Relaxed structures: MgMo on amorphous ZrO2

The learned potential PET-MAD made the oxide and the electrode by melting and quenching. DFT then relaxed the atoms toward forces of 0.1 eV/Å.

A periodic stack of oxide and electrode (Mg31Mo31O84Zr42), relaxed in r2SCAN:
188
Lattice="10.5 0 0 0 10.5 0 0 0 26.3666" pbc="T T T"
Zr 6.923 8.519 0.276
Zr 4.213 0.017 0.458
Zr 8.196 1.82 0.469
O 0.286 5.297 0.522
Zr 3.819 3.413 0.632
O 7.445 10.426 0.939
O 7.454 3.821 1.029
O 5.989 6.713 1.005
O 1.967 2.681 1.151
Zr 9.981 6.882 1.241
O 9.891 2.753 1.326
O 2.391 10.243 1.377
O 5.132 9.02 1.492
O 4.826 1.65 1.708
O 2.519 7.52 1.835
O 8.291 8.213 1.837
O 10.488 0.147 1.898
O 4.144 4.894 1.97
Zr 4.408 7.245 2.316
O 7.952 1.663 2.633
O 8.952 5.673 2.643
Zr 8.644 10.001 2.647
Zr 1.008 1.93 2.749
Zr 8.378 3.712 2.965
Zr 1.791 8.96 3.087
O 0.063 7.728 3.176
Zr 5.915 1.302 3.535
O 2.667 2.982 3.731
O 6.881 10.021 3.738
O 10.222 3.119 3.833
O 6.326 3.393 3.822
O 3.723 8.694 3.766
Zr 4.098 4.484 3.998
O 5.407 6.36 3.977
O 1.64 0.395 4.074
Zr 9.299 6.619 4.443
O 2.876 5.876 4.566
O 9.447 10.088 4.569
O 4.357 0.793 4.739
O 8.437 4.668 4.912
O 7.885 7.717 5.262
O 1.653 8.6 5.442
O 6.956 1.401 5.502
Zr 2.829 2.102 5.644
Zr 3.802 9.446 5.639
O 4.508 3.426 5.747
Zr 7.652 10.014 5.74
Zr 5.966 7.03 5.762
Zr 10.27 3.715 5.861
O 0.653 1.82 5.978
Zr 6.877 3.415 5.997
O 0.005 5.979 5.957
Zr 0.503 10.316 6.03
O 5.818 9.15 6.138
O 1.824 4.077 6.201
Zr 2.104 6.323 6.375
O 4.028 7.457 6.546
O 6.111 5.28 6.628
O 2.684 0.262 6.717
O 8.675 3.03 6.894
O 9.204 9.994 7.066
Mg 4.505 4.357 7.664
Mo 1.786 3.644 8.271
Mg 10.147 5.833 8.372
Mo 3.201 1.309 8.603
Mg 9.244 2.491 8.692
Mg 4.353 7.516 8.66
Mg 9.282 9.8 9.035
Mg 5.991 2.531 9.165
Mg 1.637 8.565 9.289
Mo 2.377 5.582 9.473
Mg 7.427 6.974 9.602
Mo 1.148 1.101 9.757
Mg 6.315 10.495 10.349
Mo 3.366 2.923 10.52
Mo 0.488 3.849 10.469
Mg 5.12 5.236 10.889
Mg 8.06 4.149 11.023
Mg 10.361 6.762 11.089
Mg 3.368 0.109 11.286
Mo 9.029 1.192 11.425
Mo 0.301 9.927 11.476
Mg 5.509 8.052 11.849
Mg 8.289 8.828 11.78
Mo 5.661 2.534 11.989
Mo 1.109 2.087 12.123
Mg 2.488 7.853 12.381
Mg 2.778 4.72 12.634
Mo 7.565 6.227 13.046
Mo 6.643 0.319 13.24
Mg 10.296 4.556 13.193
Mo 3.748 2.115 13.468
Mo 9.347 0.245 13.738
Mo 1.573 0.019 13.779
Mg 8.041 2.815 13.787
Mo 5.73 4.477 13.825
Mo 4.32 9.717 13.825
Mg 10.375 7.983 13.899
Mo 4.598 6.801 14.294
Mo 7.193 8.377 14.314
Mo 1.665 2.437 14.828
Mo 5.591 1.68 15.19
Mo 8.786 5.879 15.284
Mg 1.661 5.472 15.356
Mo 2.538 8.512 15.409
Mo 5.334 9.329 15.931
Mo 3.324 0.809 15.979
Mo 4.177 3.976 15.951
Mo 0.777 10.265 16.082
Mg 7.872 0.397 16.239
Mo 6.647 3.866 16.18
Mo 6.457 6.318 16.203
Mo 8.786 8.21 16.196
Mg 9.665 2.943 16.289
Mo 3.935 6.735 16.591
Mg 0.845 7.35 17.45
Mg 1.915 2.409 17.803
Mg 8.399 5.64 18.128
Mg 3.207 9.474 18.057
Mg 6.663 8.26 18.211
Mg 5.203 1.725 18.293
Mg 9.794 9.804 18.304
Mg 5.208 5.004 18.604
O 1.523 6.58 19.241
O 1.068 3.209 19.47
O 5.358 3.275 19.767
O 9.338 6.186 19.847
O 7.499 8.49 19.982
O 3.442 9.053 20.002
O 5.733 0.423 20.06
O 9.682 10.313 20.15
O 8.134 1.86 20.157
Zr 0.453 4.998 20.156
O 4.263 5.609 20.327
Zr 10.222 1.918 20.482
Zr 2.924 7.119 20.513
O 3.25 1.844 20.554
Zr 7.594 10.38 20.623
Zr 7.007 3.386 20.873
Zr 3.637 3.704 21.14
Zr 4.069 0.141 21.215
Zr 8.3 7.102 21.316
O 9.773 3.827 21.445
O 1.957 5.192 21.518
O 7.383 5.225 21.679
O 1.666 8.122 21.837
Zr 0.398 9.87 21.86
O 6.454 7.552 22.199
O 9.266 8.632 22.278
O 5.275 3.939 22.388
O 2.29 0.072 22.526
O 9.984 1.226 22.487
O 7.204 10.424 22.6
O 4.344 9.093 22.739
O 7.577 2.594 22.82
O 4.727 1.306 22.979
O 2.818 3.264 23.04
Zr 5.78 5.918 23.094
O 9.175 6.29 23.172
O 3.737 6.471 23.201
Zr 8.97 4.228 23.345
Zr 2.545 8.511 23.656
Zr 6.154 9.006 23.679
Zr 2.167 5.189 23.825
Zr 8.593 0.9 23.924
Zr 2.78 1.447 23.961
O 0.5 9.469 24.036
Zr 5.741 2.707 24.122
O 0.367 4.376 24.073
O 7.1 4.695 24.24
O 1.314 6.989 24.324
Zr 9.72 7.84 24.386
O 6.089 7.115 24.746
O 8.041 9.068 24.749
O 9.123 2.959 25.064
O 6.976 1.548 25.155
O 1.246 1.634 25.201
O 2.788 9.928 25.207
O 5.489 9.65 25.445
O 4.144 1.805 25.506
O 5.196 4.158 25.619
O 2.531 4.289 25.596
O 9.466 0.564 25.745
O 8.484 6.701 26.041
Zr 0.513 3.505 26.055
Zr 6.856 5.347 26.211
Zr 0.828 10.284 26.197
O 0.064 8.399 26.351

A periodic stack of oxide and electrode (Mg31Mo31O84Zr42), relaxed in r2SCAN:
188
Lattice="10.5 0 0 0 10.5 0 0 0 25.7393" pbc="T T T"
O 3.935 3.011 0.009
Zr 1.687 5.422 0.059
Zr 3.718 8.336 0.114
Zr 7.843 2.419 0.208
O 0.56 0.765 0.436
Zr 2.053 2.151 0.626
O 5.968 1.578 0.767
O 4.775 6.611 0.778
O 8.453 0.594 0.861
O 6.589 4.237 0.991
O 7.961 6.605 1.277
O 2.36 7.061 1.258
O 6.622 8.938 1.255
O 0.108 5.969 1.368
O 1.853 3.99 1.495
Zr 4.968 3.355 1.73
O 9.388 8.965 1.767
O 3.499 1.224 1.898
Zr 5.418 0 2.133
Zr 8.974 4.957 2.052
O 8.707 2.733 2.211
Zr 9.952 0.552 2.254
O 4.024 8.905 2.282
Zr 0.56 7.649 2.515
O 1.087 1.869 2.755
O 3.865 4.704 2.887
Zr 3.963 6.839 2.918
Zr 7.682 8.014 2.903
O 1.013 9.717 2.921
O 5.692 2.169 3.182
O 6.045 6.823 3.195
O 7.007 9.998 3.426
O 9.446 6.967 3.474
Zr 2.494 0.486 3.604
Zr 1.762 3.843 3.566
O 10.247 4.171 3.586
O 7.59 4.661 3.876
O 1.982 7.045 3.865
O 9.328 0.95 4.251
O 4.351 0.218 4.431
O 2.963 2.446 4.436
Zr 8.621 2.97 4.359
Zr 4.958 2.374 5.047
O 4.301 6.711 4.972
O 7.531 7.948 5.04
Zr 6.355 5.998 5.093
O 1.857 4.698 5.396
Zr 7.542 10.202 5.411
O 7.042 1.819 5.523
O 1.921 0.151 5.622
O 5.397 4.229 5.732
Zr 2.421 6.547 5.936
O 9.478 9.582 6.012
Zr 0.051 0.913 6.112
O 9.85 2.992 6.078
O 5.796 9.651 6.293
O 7.96 5.712 6.491
Zr 9.07 7.553 6.503
Zr 3.865 10.158 6.522
O 0.562 7.144 6.758
O 4.622 1.59 6.941
Mg 1.136 3.79 6.987
O 2.994 8.348 7.041
Mg 6.733 1.61 7.63
Mg 8.794 4.074 7.662
Mo 5.127 4.586 7.743
Mo 6.482 8.975 8.137
Mo 9.104 10.298 8.125
Mo 6.781 6.138 8.269
Mo 4.142 7.058 8.272
Mg 1.401 8.854 8.359
Mo 0.325 6.185 8.626
Mg 4.056 2.255 8.838
Mo 2.741 5.075 8.974
Mg 1.212 1.455 9.217
Mo 8.618 8.02 9.235
Mo 6.822 3.534 9.722
Mg 4.208 9.897 9.781
Mo 8.734 1.746 9.915
Mo 7.034 10.369 10.217
Mo 8.244 5.654 10.363
Mo 5.857 7.605 10.399
Mo 5.104 5.045 10.645
Mo 2.968 6.898 10.591
Mo 9.987 10.142 10.589
Mo 0.267 7.435 10.702
Mg 0.215 4.383 10.801
Mg 5.342 1.989 11.731
Mo 8.257 8.461 11.814
Mg 2.217 9.565 11.796
Mg 2.701 4.313 12.167
Mg 0.522 1.83 12.299
Mg 8.144 3.661 12.477
Mo 6.835 6.45 12.542
Mg 8.114 0.643 12.795
Mo 4.12 6.874 12.844
Mg 5.607 9.409 12.784
Mo 9.487 6.392 12.904
Mo 1.441 6.962 13.037
Mo 5.255 4.557 13.248
Mg 10.432 9.488 13.533
Mo 0.355 4.587 14.121
Mo 7.896 8.336 14.52
Mo 5.546 7.186 14.741
Mg 2.665 2.932 14.825
Mg 2.899 8.735 14.85
Mg 6.337 2.069 14.903
Mg 7.88 5.399 15.027
Mo 2.425 5.887 15.034
Mg 9.734 2.185 15.059
Mo 10.211 7.378 15.331
Mg 5.085 4.561 16.073
Mg 5.641 9.674 16.152
Mg 1.259 0.304 16.392
Mo 10.462 5.179 16.51
Mg 8.68 10.272 16.609
Mg 8.176 3.51 17.158
Mg 4.277 7.145 17.28
Mo 2.532 4.625 17.352
Mg 7.983 7.295 17.411
Mo 0.77 3.046 17.456
Mg 3.768 2.203 17.572
Mg 1.291 7.576 17.7
Mg 3.485 9.986 18.456
Zr 6.4 1.13 18.647
O 8.058 10.47 18.565
O 7.595 2.785 18.849
O 5.414 6.483 18.869
O 3.066 5.03 19.324
O 4.822 2.424 19.418
Zr 4.971 4.582 19.506
O 7.719 7.905 19.471
O 0.198 2.966 19.599
O 1.132 7.186 19.665
Zr 1.058 5.137 19.776
O 0.28 10.004 19.822
Zr 5.511 8.189 19.902
O 5.362 10.279 19.856
O 9.439 5.207 20.159
O 2.776 0.066 20.331
Zr 8.838 9.674 20.275
Zr 8.715 3.285 20.405
O 6.901 4.72 20.711
Zr 0.924 1.357 20.797
Zr 1.733 8.776 20.791
Zr 8.104 6.464 21.039
O 3.749 7.985 21.013
O 9.177 1.242 21.062
Zr 4.355 1.24 21.239
O 2.63 2.393 21.224
O 9.552 8.019 21.428
O 6.413 1.957 21.463
O 4.506 4.966 21.618
O 6.304 7.465 21.709
O 1.864 5.146 21.761
O 7.529 9.863 21.861
O 0.99 10.38 22.329
O 0.45 2.929 22.399
O 8.262 3.404 22.434
Zr 3.463 6.529 22.511
O 1.645 7.651 22.534
Zr 6.079 3.873 22.576
Zr 7.842 1.229 22.814
O 8.949 5.885 22.809
O 4.839 0.06 22.885
O 4.329 2.687 22.979
Zr 2.376 3.579 22.952
Zr 6.108 8.898 23.216
Zr 10.265 7.403 23.267
Zr 9.772 3.986 23.813
O 4.459 7.796 23.922
O 6.264 5.196 23.967
O 6.575 2.425 24.152
O 3 5.38 24.157
O 9.149 1.93 24.323
O 7.127 10.388 24.336
O 0.287 5.857 24.432
O 9.815 9.022 24.41
Zr 1.034 10.377 24.354
O 2.604 1.191 24.524
O 7.227 7.781 24.553
Zr 4.799 1.355 24.681
O 1.222 3.506 24.799
O 1.984 8.844 25.024
O 8.941 4.195 25.699
Zr 6.487 6.131 25.679
Zr 8.177 9.248 25.731
O 4.625 10.089 25.726

A periodic stack of oxide and electrode (Mg31Mo31O84Zr42), relaxed in r2SCAN:
188
Lattice="10.5 0 0 0 10.5 0 0 0 25.828" pbc="T T T"
O 4.748 2.594 0.028
Zr 3.61 7.45 0.356
Zr 8.85 9.236 0.427
O 2.75 0.597 0.516
Zr 7.172 5.814 0.538
O 4.89 9.072 0.548
O 8.797 2.395 0.686
Zr 10.064 4.137 0.701
O 1.32 2.858 0.777
O 5.177 6.266 0.881
O 1.89 8.443 0.908
O 0.106 0.109 1.141
Zr 6.649 2.387 1.069
O 7.364 7.879 1.304
O 9.827 7.904 1.599
O 5.507 0.799 1.65
O 6.358 4.234 1.802
O 0.99 5.129 1.77
O 8.01 10.295 1.849
O 8.767 5.335 1.892
O 3.447 4.181 2.004
Zr 1.975 10.104 2.147
Zr 1.012 7.048 2.307
Zr 6.036 9.39 2.274
Zr 9.516 1.302 2.531
O 3.248 6.98 2.494
O 10.012 3.255 2.849
Zr 5.062 5.698 2.859
O 7.525 2.119 3.049
Zr 1.809 3.331 2.95
O 3.83 9.729 3.109
Zr 8.329 7.142 3.156
O 1.094 1.148 3.353
Zr 7.841 4.17 3.488
O 5.944 7.71 3.605
O 1.505 8.7 3.642
O 3.503 2.325 3.872
O 10.355 6.704 3.896
O 6.201 10.368 4.142
O 5.858 4.314 4.229
O 9.246 0.671 4.452
Zr 3.32 7.867 4.487
Zr 4.185 0.607 4.657
O 1.877 4.194 4.736
O 8.143 5.725 4.727
O 3.946 5.939 4.728
O 8.5 8.342 4.832
Zr 7.34 1.372 5.11
Zr 4.082 3.909 5.255
O 7.995 3.229 5.503
Zr 0.475 0.512 5.57
O 2.497 0.231 5.744
Zr 6.656 8.659 5.698
O 4.511 9.042 5.703
O 5.346 1.868 5.751
Zr 10.32 7.475 5.789
O 2.074 7.676 6.141
Zr 7.256 4.961 6.53
O 0.172 5.617 6.539
O 7.373 10.435 6.495
O 6.528 6.897 6.602
O 10.493 9.422 6.633
O 0.061 2.066 6.737
Zr 1.157 3.811 6.736
O 3.032 3.049 6.765
O 5.342 4.303 6.964
Mg 3.051 9.355 7.105
Mg 4.71 2.438 7.654
Mg 2.249 6.668 7.927
Mg 6.825 0.132 8.326
Mg 9.261 2.767 8.326
Mo 9.696 5.732 8.427
Mo 7.518 7.057 8.5
Mg 9.856 8.828 8.581
Mg 5.07 5.035 8.829
Mo 4.926 8.009 9.34
Mg 4.221 0.4 9.68
Mo 1.63 4.492 9.676
Mo 7.726 4.493 10.035
Mg 2.208 8.99 10.009
Mo 6.138 2.421 10.119
Mg 1.081 1.622 10.175
Mo 0.746 6.641 10.528
Mo 3.393 6.249 10.587
Mo 3.507 2.987 10.816
Mo 8.771 6.919 10.838
Mg 7.275 9.397 10.77
Mg 8.696 1.517 10.895
Mo 6.314 6.685 11.045
Mo 9.883 4.189 11.235
Mo 4.662 8.785 11.59
Mg 10.187 9.414 11.758
Mo 5.318 4.188 11.862
Mo 5.753 1.045 12.214
Mg 2.707 0.392 12.348
Mg 2.111 4.699 12.674
Mg 2.221 7.797 12.834
Mo 10.129 6.612 12.903
Mg 7.625 5.363 13.041
Mo 0.082 1.7 13.089
Mo 7.42 2.706 13.119
Mo 4.869 6.636 13.1
Mo 7.676 8.084 13.301
Mo 8.082 0.208 13.455
Mo 4.024 2.571 13.586
Mo 9.987 3.98 13.962
Mg 5.366 9.393 14.207
Mg 10.483 9.003 14.681
Mo 1.654 2.664 14.847
Mo 5.394 4.397 14.826
Mo 0.896 5.902 14.995
Mg 2.828 0.071 15.272
Mo 9.221 1.473 15.259
Mo 6.477 6.832 15.32
Mg 6.206 1.498 15.417
Mo 8.938 6.307 15.443
Mo 7.849 3.954 15.527
Mg 3.449 7.408 15.494
Mo 3.001 4.602 15.591
Mg 7.947 9.403 16.123
Mg 0.053 3.763 16.914
Mg 3.638 2.342 17.09
Mg 5.109 9.281 17.189
Mg 0.439 0.237 17.258
Mg 4.86 5.492 17.449
Mg 1.417 6.334 17.607
Mg 8.244 1.679 17.948
Mg 7.524 7.002 18
O 0.816 4.619 18.923
O 2.163 7.352 19.111
O 4.579 9.399 19.109
O 0.35 9.938 19.095
O 3.34 2.451 19.153
O 8.068 5.635 19.337
Zr 2.78 4.274 19.538
O 4.366 5.652 19.482
O 6.175 7.493 19.654
O 7.998 0.406 19.754
O 8.849 2.763 19.854
Zr 3.679 0.625 20.018
Zr 9.669 4.775 20.113
Zr 3.946 7.643 20.134
Zr 6.513 9.496 20.195
Zr 10.033 0.821 20.394
O 6.117 3.701 20.412
Zr 0.833 8.287 20.367
O 5.606 0.843 20.643
Zr 6.419 5.647 20.565
O 2.467 9.643 20.697
Zr 7.182 2.137 20.981
O 10.248 6.627 20.961
O 1.012 1.997 21.086
O 2.606 4.445 21.549
O 4.886 8.815 21.611
O 10.315 9.632 21.551
O 2.479 7.493 21.793
O 9.907 4.119 22.002
O 7.392 8.825 21.958
O 7.719 5.561 22.197
O 5.093 6.215 22.151
O 8.648 1.076 22.308
Zr 1.195 3.298 22.645
Zr 3.075 9.464 22.713
O 6.967 2.888 22.861
Zr 8.982 9.522 23.071
Zr 3.069 5.965 23.201
Zr 9.694 5.96 23.192
O 1.12 5.317 23.439
Zr 6.199 4.707 23.514
Zr 5.946 8.267 23.452
O 9.909 7.865 23.664
O 4.827 10.077 23.808
O 1.725 10.406 23.813
O 4.267 4.447 23.939
O 3.84 7.763 24.059
Zr 8.286 2.069 24.23
O 2.313 2.586 24.229
O 10.279 2.741 24.337
O 6.523 6.515 24.463
O 7.538 8.998 24.572
O 9.496 0.214 24.708
O 9.268 5.45 25.142
Zr 0.982 1.149 25.18
O 6.796 1.14 25.185
O 7.122 3.926 25.185
O 2.734 5.8 25.371
Zr 4.683 0.538 25.572
Zr 3.175 3.799 25.783
